Relaxed structures: Fm-3m CaS(100) on F-43m InP(100)

2 cells of CaS(100) on 2 of InP(100), with [010] along [001]; the film is strained by +3.5% and +3.5% in the plane and −1.1% along its normal. The learned potential PET-MAD placed the film on the substrate, for up to three pairs of terminations. DFT then relaxed up to 6 Å on each side of the interface, with the rest of the substrate held and the rest of the film rigid, and the same atoms of each slab alone.

The interface (14 Ca, 16 In, 16 P and 14 S atoms), relaxed in r2SCAN+rVV10:
60
Lattice="4.162 4.162 0 -4.162 4.162 0 0 0 53.76" pbc="T T F"
In -0.001 0.005 6.545
P 0.001 2.387 6.752
P 0.001 5.946 6.75
In -2.08 6.242 8.305
In 2.078 6.242 8.306
P -2.088 4.161 9.793
P 2.088 4.16 9.794
In 0 0 11.257
In 0 4.162 11.257
P 0 2.081 12.729
P 0 6.243 12.729
In -2.081 2.081 14.2
In 2.081 2.081 14.2
P -2.081 4.162 15.672
P 2.081 4.162 15.672
In 0 0 17.143
In 0 4.162 17.143
P 0 2.081 18.615
P 0 6.243 18.615
In -2.081 2.081 20.086
In 2.081 2.081 20.086
P -2.081 4.162 21.558
P 2.081 4.162 21.558
In 0 0 23.029
In 0 4.162 23.029
P 0.003 2.089 24.498
P 0.003 6.236 24.498
In -2.078 2.082 25.976
In -2.078 6.244 25.977
P -2.357 4.163 27.478
P 2.364 4.163 27.478
In 0.003 4.163 28.099
S 0.004 2.246 30.33
S 0.004 6.079 30.331
Ca -2.26 4.162 30.394
Ca 2.269 4.162 30.394
Ca 0.005 2.137 33.154
S -2.127 4.163 33.172
S 2.137 4.162 33.172
Ca 0.005 6.188 33.154
S 0.005 2.082 35.968
Ca -2.076 4.163 35.968
Ca 2.086 4.163 35.968
S 0.005 6.244 35.968
Ca 0.005 2.082 38.778
S -2.076 4.163 38.778
S 2.086 4.163 38.778
Ca 0.005 6.244 38.778
S 0.005 2.082 41.587
Ca -2.076 4.163 41.587
Ca 2.086 4.163 41.587
S 0.005 6.244 41.587
Ca 0.006 2.08 44.414
S -2.078 4.162 44.383
S 2.084 4.162 44.383
Ca 0.007 6.242 44.414
Ca -2.074 4.159 47.132
Ca 2.088 4.159 47.132
S 0.006 2.08 47.219
S 0.006 6.242 47.219

The strained slab of Fm-3m CaS(100) alone (14 Ca and 14 S atoms), relaxed in r2SCAN+rVV10:
28
Lattice="4.162 4.162 0 -4.162 4.162 0 0 0 30.24" pbc="T T F"
S 0.006 2.08 6.678
S 0.007 6.242 6.678
Ca -2.073 4.159 6.765
Ca 2.089 4.159 6.765
Ca 0.006 2.08 9.484
S -2.076 4.163 9.515
S 2.086 4.162 9.515
Ca 0.006 6.242 9.484
S 0.006 2.082 12.311
Ca -2.075 4.163 12.311
Ca 2.087 4.163 12.311
S 0.006 6.244 12.311
Ca 0.006 2.082 15.12
S -2.075 4.163 15.12
S 2.087 4.163 15.12
Ca 0.006 6.244 15.12
S 0.006 2.082 17.93
Ca -2.075 4.163 17.93
Ca 2.087 4.163 17.93
S 0.006 6.244 17.93
S -2.076 4.162 20.726
S 2.086 4.162 20.726
Ca 0.008 2.081 20.757
Ca 0.008 6.243 20.757
Ca -2.073 4.159 23.475
Ca 2.089 4.159 23.475
S 0.007 2.08 23.562
S 0.007 6.242 23.562

The interface (14 Ca, 16 In, 16 P and 14 S atoms), relaxed in r2SCAN+rVV10:
60
Lattice="4.162 4.162 0 -4.162 4.162 0 0 0 56" pbc="T T F"
P 0.004 6.188 6.816
In -1.606 6.25 8.638
In 1.603 6.253 8.648
P -2.086 4.17 10.049
P 2.081 4.167 10.046
In -0.003 0.025 11.545
In -0.002 4.137 11.54
P 0 2.081 13.009
P 0 6.243 13.009
In -2.081 2.081 14.48
In 2.081 2.081 14.48
P -2.081 4.162 15.952
P 2.081 4.162 15.952
In 0 0 17.424
In 0 4.162 17.424
P 0 2.081 18.895
P 0 6.243 18.895
In -2.081 2.081 20.366
In 2.081 2.081 20.366
P -2.081 4.162 21.838
P 2.081 4.162 21.838
In 0 0 23.309
In 0 4.162 23.309
P 0 2.081 24.781
P 0 6.243 24.781
In -2.042 2.065 26.262
In 2.042 2.064 26.262
P -1.954 4.155 27.757
P 1.954 4.155 27.755
In 0 8.029 28.977
In 0 5.145 29.21
P -0.015 1.653 30.584
Ca -2.083 2.773 32.239
Ca 2.052 2.774 32.241
S -0.015 4.896 32.213
S -0.014 0.598 32.504
S -2.097 2.823 35.095
S 2.063 2.823 35.096
Ca -0.017 4.907 35.066
Ca -0.017 0.766 35.19
S -0.017 0.748 37.918
Ca -2.098 2.829 37.918
Ca 2.064 2.829 37.918
S -0.017 4.91 37.918
Ca -0.017 0.748 40.727
S -2.098 2.829 40.727
S 2.064 2.829 40.727
Ca -0.017 4.91 40.727
S -0.017 0.748 43.537
Ca -2.098 2.829 43.537
Ca 2.064 2.829 43.537
S -0.017 4.91 43.537
S -2.1 2.828 46.333
S 2.062 2.828 46.333
Ca -0.016 0.747 46.364
Ca -0.016 4.909 46.364
Ca -2.096 2.825 49.082
Ca 2.066 2.825 49.082
S -0.016 0.746 49.169
S -0.016 4.908 49.169
